Relaxed structures: R-3m B6As(10-11) on P-4m2 CdZnTe2(100) [zincblende (110)]

2 cells of B6As(10-11) on 2 of CdZnTe2(100), with [1-210] along [001]; the film is strained by +4.1% and +2.1% in the plane and −1.2% along its normal. The learned potential PET-MAD placed the film on the substrate, for up to three pairs of terminations. DFT then relaxed up to 6 Å on each side of the interface, with the rest of the substrate held and the rest of the film rigid, and the same atoms of each slab alone.

The interface (16 As, 96 B, 10 Cd, 20 Te and 10 Zn atoms), relaxed in r2SCAN+rVV10:
152
Lattice="0 6.3806 0 -8.861 0 0 0 0 53.76" pbc="T T F"
Te -6.65 4.465 6.813
Te -2.219 4.465 6.813
Cd -4.434 5.92 7.532
Cd -0.004 5.92 7.532
Zn -6.648 3.23 9.119
Zn -2.218 3.23 9.119
Te -4.434 1.747 9.178
Te -0.003 1.747 9.178
Cd -4.431 0 11.382
Cd 0 0 11.382
Te -6.646 4.653 11.382
Te -2.215 4.653 11.382
Te -4.431 1.727 13.597
Te 0 1.727 13.597
Zn -6.646 3.19 13.597
Zn -2.215 3.19 13.597
Cd -4.431 0 15.813
Cd 0 0 15.813
Te -6.646 4.653 15.813
Te -2.215 4.653 15.813
Te -4.431 1.727 18.028
Te 0 1.727 18.028
Zn -6.646 3.19 18.028
Zn -2.215 3.19 18.028
Cd -4.431 0 20.243
Cd 0 0 20.243
Te -6.646 4.653 20.243
Te -2.215 4.653 20.243
Zn -6.686 3.043 22.331
Te -4.397 1.724 22.475
Zn -2.205 3.229 22.47
Te -0.059 1.662 22.564
Te -6.638 4.796 24.273
Cd -4.337 6.361 24.688
Te -2.187 4.59 24.771
Cd -0.009 6.344 24.886
Zn -6.628 3.55 26.467
Te -4.724 1.794 26.83
Zn -3.062 3.901 27.225
Te -8.327 1.472 27.278
As -1.734 1.327 28.507
As -6.96 4.525 28.597
B -5.327 1.369 28.998
B -2.332 4.496 29.028
B -7.114 1.33 29.213
B -0.399 4.505 29.263
B -6.252 2.81 29.631
B -1.482 3.069 29.648
B -1.48 5.937 29.603
B -6.213 6.258 29.57
B -4.546 0.294 30.312
B -4.558 2.376 30.342
B -3.106 3.563 30.438
B -3.105 5.473 30.403
B -0.076 5.573 30.631
B -7.61 0.373 30.659
B -7.622 2.264 30.685
B -0.079 3.448 30.652
B -6.023 6.274 31.326
B -6.037 2.747 31.359
B -1.636 3.094 31.399
B -1.634 5.942 31.37
B -5.058 1.321 31.752
B -0.722 4.519 31.929
B -2.506 4.52 32.035
B -6.862 1.315 32.083
As -1.676 1.322 32.408
As -6.077 4.515 32.389
As -3.867 1.321 33.385
As -8.289 4.517 33.441
B -7.462 1.323 33.73
B -3.031 4.513 33.73
B -0.404 1.325 33.971
B -4.834 4.516 33.971
B -8.331 2.741 34.427
B -3.89 3.097 34.424
B -3.901 5.931 34.427
B -8.32 6.287 34.424
B -6.774 0.336 35.226
B -6.777 2.309 35.223
B -2.343 3.526 35.226
B -2.347 5.499 35.223
B -0.972 0.334 35.361
B -0.978 2.31 35.361
B -5.402 3.524 35.361
B -5.409 5.5 35.361
B -8.291 2.74 36.162
B -3.847 3.096 36.16
B -3.86 5.93 36.162
B -8.278 6.286 36.16
B -7.35 1.321 36.618
B -2.919 4.511 36.618
B -0.292 1.321 36.853
B -4.723 4.511 36.853
As -3.879 1.323 37.181
As -8.31 4.513 37.181
As -6.087 1.322 38.19
As -1.657 4.513 38.19
B -0.819 1.323 38.516
B -5.249 4.513 38.516
B -2.621 1.325 38.757
B -7.052 4.516 38.757
B -1.688 2.741 39.213
B -6.107 3.097 39.21
B -6.119 5.931 39.213
B -1.677 6.287 39.21
B -0.13 0.336 40.012
B -0.134 2.309 40.009
B -4.561 3.526 40.012
B -4.564 5.499 40.009
B -3.189 0.334 40.146
B -3.196 2.31 40.148
B -7.62 3.524 40.146
B -7.626 5.5 40.148
B -1.648 2.74 40.948
B -6.065 3.096 40.946
B -6.078 5.93 40.948
B -1.635 6.286 40.946
B -0.707 1.321 41.404
B -5.137 4.511 41.404
B -2.51 1.321 41.639
B -6.941 4.511 41.639
As -6.097 1.323 41.967
As -1.666 4.513 41.967
As -8.302 1.324 42.957
As -3.871 4.514 42.957
B -3.055 1.322 43.325
B -7.485 4.512 43.325
B -4.843 1.323 43.539
B -0.413 4.513 43.539
B -3.91 2.758 43.99
B -8.341 3.079 43.992
B -8.341 5.948 43.99
B -3.91 6.269 43.992
B -2.365 0.325 44.819
B -2.365 2.322 44.818
B -6.795 3.515 44.819
B -6.795 5.512 44.818
B -5.438 0.272 44.896
B -5.439 2.371 44.893
B -1.008 3.463 44.896
B -1.009 5.561 44.893
B -3.887 2.823 45.751
B -8.317 3.012 45.753
B -8.318 6.013 45.751
B -3.887 6.203 45.753
B -4.721 1.323 46.134
B -3.065 1.324 46.101
B -7.495 4.514 46.101
B -0.29 4.513 46.134
As -8.326 1.319 46.972
As -3.895 4.509 46.972

The strained slab of R-3m B6As(10-11) alone (16 As and 96 B atoms), relaxed in r2SCAN+rVV10:
112
Lattice="0 6.3806 0 -8.861 0 0 0 0 32" pbc="T T F"
As -0.641 1.321 6.693
As -7.04 4.512 6.693
B -5.636 1.322 7.467
B -2.043 4.512 7.494
B -7.435 1.322 7.578
B -0.236 4.512 7.553
B -1.305 3.013 7.842
B -1.304 6.011 7.841
B -6.397 2.822 7.854
B -6.398 6.203 7.854
B -4.603 0.282 8.521
B -4.603 2.362 8.521
B -3.08 3.525 8.601
B -3.08 5.499 8.601
B -0.042 3.48 9.003
B -0.042 5.544 9.003
B -7.628 0.359 9.07
B -7.627 2.285 9.07
B -6.023 2.761 9.613
B -1.639 3.074 9.623
B -1.638 5.95 9.622
B -6.024 6.263 9.613
B -5.044 1.322 9.995
B -0.773 4.512 10.224
B -2.528 4.512 10.27
B -6.816 1.322 10.383
As -1.675 1.321 10.666
As -6.064 4.512 10.661
As -3.856 1.322 11.638
As -8.297 4.512 11.708
B -7.458 1.322 11.997
B -3.027 4.512 11.997
B -0.399 1.324 12.238
B -4.83 4.514 12.238
B -8.327 2.74 12.694
B -3.886 3.096 12.691
B -3.897 5.93 12.694
B -8.316 6.286 12.691
B -6.769 0.334 13.492
B -6.773 2.307 13.49
B -2.339 3.525 13.492
B -2.342 5.498 13.49
B -0.968 0.332 13.627
B -0.974 2.308 13.628
B -5.398 3.523 13.627
B -5.404 5.498 13.628
B -8.287 2.738 14.429
B -3.843 3.094 14.427
B -3.856 5.928 14.429
B -8.274 6.285 14.427
B -7.346 1.32 14.885
B -2.915 4.51 14.885
B -0.288 1.32 15.12
B -4.719 4.51 15.12
As -3.875 1.322 15.448
As -8.306 4.512 15.448
As -6.083 1.321 16.457
As -1.652 4.511 16.457
B -0.815 1.322 16.783
B -5.245 4.512 16.783
B -2.617 1.324 17.024
B -7.048 4.514 17.024
B -1.684 2.74 17.48
B -6.103 3.096 17.477
B -6.115 5.93 17.48
B -1.673 6.286 17.477
B -0.126 0.334 18.278
B -0.13 2.307 18.276
B -4.557 3.525 18.278
B -4.56 5.498 18.276
B -3.185 0.332 18.413
B -3.192 2.308 18.414
B -7.616 3.523 18.413
B -7.622 5.498 18.414
B -1.644 2.738 19.215
B -6.061 3.094 19.213
B -6.074 5.928 19.215
B -1.631 6.285 19.213
B -0.702 1.32 19.671
B -5.133 4.51 19.671
B -2.506 1.32 19.906
B -6.937 4.51 19.906
As -6.093 1.322 20.234
As -1.662 4.512 20.234
As -8.298 1.323 21.224
As -3.867 4.513 21.224
B -3.051 1.32 21.591
B -7.481 4.511 21.591
B -4.839 1.321 21.806
B -0.409 4.512 21.806
B -3.906 2.756 22.257
B -8.337 3.078 22.258
B -8.337 5.947 22.257
B -3.906 6.268 22.258
B -2.361 0.324 23.086
B -2.361 2.32 23.085
B -6.791 3.514 23.086
B -6.791 5.511 23.085
B -5.434 0.271 23.162
B -5.435 2.369 23.16
B -1.004 3.461 23.162
B -1.005 5.56 23.16
B -3.883 2.822 24.018
B -8.313 3.011 24.02
B -8.314 6.012 24.018
B -3.883 6.201 24.02
B -4.717 1.321 24.401
B -3.061 1.322 24.368
B -7.491 4.513 24.368
B -0.286 4.512 24.401
As -8.322 1.318 25.239
As -3.891 4.508 25.239

The interface (16 As, 96 B, 10 Cd, 20 Te and 10 Zn atoms), relaxed in r2SCAN+rVV10:
152
Lattice="0 6.3806 0 -8.861 0 0 0 0 53.76" pbc="T T F"
Te -4.432 1.645 6.798
Te -0.002 1.645 6.798
Zn -6.649 2.778 7.587
Zn -2.219 2.778 7.587
Cd -8.86 0.088 9.142
Cd -4.429 0.088 9.142
Te -6.646 4.718 9.311
Te -2.216 4.718 9.311
Te -4.431 1.727 11.466
Te 0 1.727 11.466
Zn -6.646 3.19 11.466
Zn -2.215 3.19 11.466
Cd -4.431 0 13.682
Cd 0 0 13.682
Te -6.646 4.653 13.682
Te -2.215 4.653 13.682
Te -4.431 1.727 15.897
Te 0 1.727 15.897
Zn -6.646 3.19 15.897
Zn -2.215 3.19 15.897
Cd -4.431 0 18.112
Cd 0 0 18.112
Te -6.646 4.653 18.112
Te -2.215 4.653 18.112
Te -4.431 1.727 20.328
Te 0 1.727 20.328
Zn -6.646 3.19 20.328
Zn -2.215 3.19 20.328
Te -2.171 4.711 22.505
Cd -4.451 6.312 22.478
Cd -8.803 0.067 22.616
Te -6.669 4.623 22.564
Zn -2.417 3.119 24.546
Te -4.473 1.567 24.731
Zn -6.656 3.103 24.759
Te -0.13 1.756 24.862
Te -6.483 4.762 26.781
Cd -7.54 0.996 27.193
Cd -2.919 1.164 27.208
Te -2.98 4.536 27.193
As -0.648 4.458 28.396
As -5.23 1.318 28.479
B -6.02 4.487 29.031
B -8.762 1.292 29.122
B -1.641 1.288 29.134
B -4.221 4.478 29.101
B -0.787 2.745 29.593
B -5.176 3.036 29.589
B -5.165 5.945 29.593
B -0.774 6.199 29.59
B -8.077 0.255 30.432
B -8.084 2.33 30.428
B -2.276 0.305 30.525
B -2.281 2.264 30.527
B -6.712 3.523 30.47
B -3.637 3.462 30.468
B -6.706 5.448 30.473
B -3.632 5.5 30.47
B -0.741 2.719 31.344
B -5.182 3.067 31.33
B -5.176 5.903 31.332
B -0.735 6.236 31.341
B -8.652 1.291 31.802
B -4.236 4.483 31.82
B -1.592 1.288 32.022
B -6.042 4.484 32.009
As -5.218 1.294 32.357
As -0.789 4.478 32.373
As -7.412 1.292 33.376
As -2.991 4.482 33.386
B -2.158 1.291 33.695
B -6.589 4.482 33.695
B -3.961 1.294 33.935
B -8.392 4.484 33.935
B -3.028 2.709 34.391
B -7.447 3.065 34.389
B -7.458 5.9 34.391
B -3.017 6.256 34.389
B -1.47 0.304 35.19
B -1.474 2.277 35.188
B -5.901 3.494 35.19
B -5.904 5.467 35.188
B -4.529 0.302 35.325
B -4.535 2.278 35.326
B -0.099 3.492 35.325
B -0.105 5.468 35.326
B -2.987 2.708 36.126
B -7.405 3.064 36.124
B -7.418 5.898 36.126
B -2.974 6.254 36.124
B -2.046 1.289 36.583
B -6.477 4.48 36.583
B -3.85 1.289 36.818
B -8.28 4.479 36.818
As -7.436 1.291 37.146
As -3.006 4.482 37.146
As -0.783 1.29 38.154
As -5.214 4.481 38.154
B -4.376 1.291 38.481
B -8.807 4.482 38.481
B -6.179 1.294 38.721
B -1.748 4.484 38.721
B -5.246 2.709 39.177
B -0.804 3.065 39.175
B -0.815 5.9 39.177
B -5.234 6.256 39.175
B -3.688 0.304 39.976
B -3.691 2.277 39.974
B -8.118 3.494 39.976
B -8.122 5.467 39.974
B -6.747 0.302 40.111
B -6.753 2.278 40.112
B -2.316 3.492 40.111
B -2.323 5.468 40.112
B -5.205 2.708 40.912
B -0.762 3.064 40.91
B -0.775 5.898 40.912
B -5.192 6.254 40.91
B -4.264 1.289 41.369
B -8.694 4.48 41.369
B -6.068 1.289 41.604
B -1.637 4.479 41.604
As -0.793 1.291 41.932
As -5.224 4.482 41.932
As -2.998 1.292 42.921
As -7.429 4.482 42.921
B -6.612 1.29 43.289
B -2.182 4.48 43.289
B -8.401 1.291 43.504
B -3.97 4.481 43.504
B -7.468 2.726 43.955
B -3.037 3.047 43.956
B -3.037 5.916 43.955
B -7.468 6.237 43.956
B -5.922 0.293 44.783
B -5.923 2.29 44.783
B -1.492 3.484 44.783
B -1.492 5.48 44.783
B -0.135 0.241 44.86
B -0.136 2.339 44.858
B -4.565 3.431 44.86
B -4.566 5.529 44.858
B -7.445 2.791 45.716
B -3.014 2.981 45.717
B -3.014 5.982 45.716
B -7.444 6.171 45.717
B -8.278 1.291 46.099
B -6.622 1.292 46.065
B -3.848 4.481 46.099
B -2.192 4.482 46.065
As -3.022 1.287 46.937
As -7.452 4.478 46.937
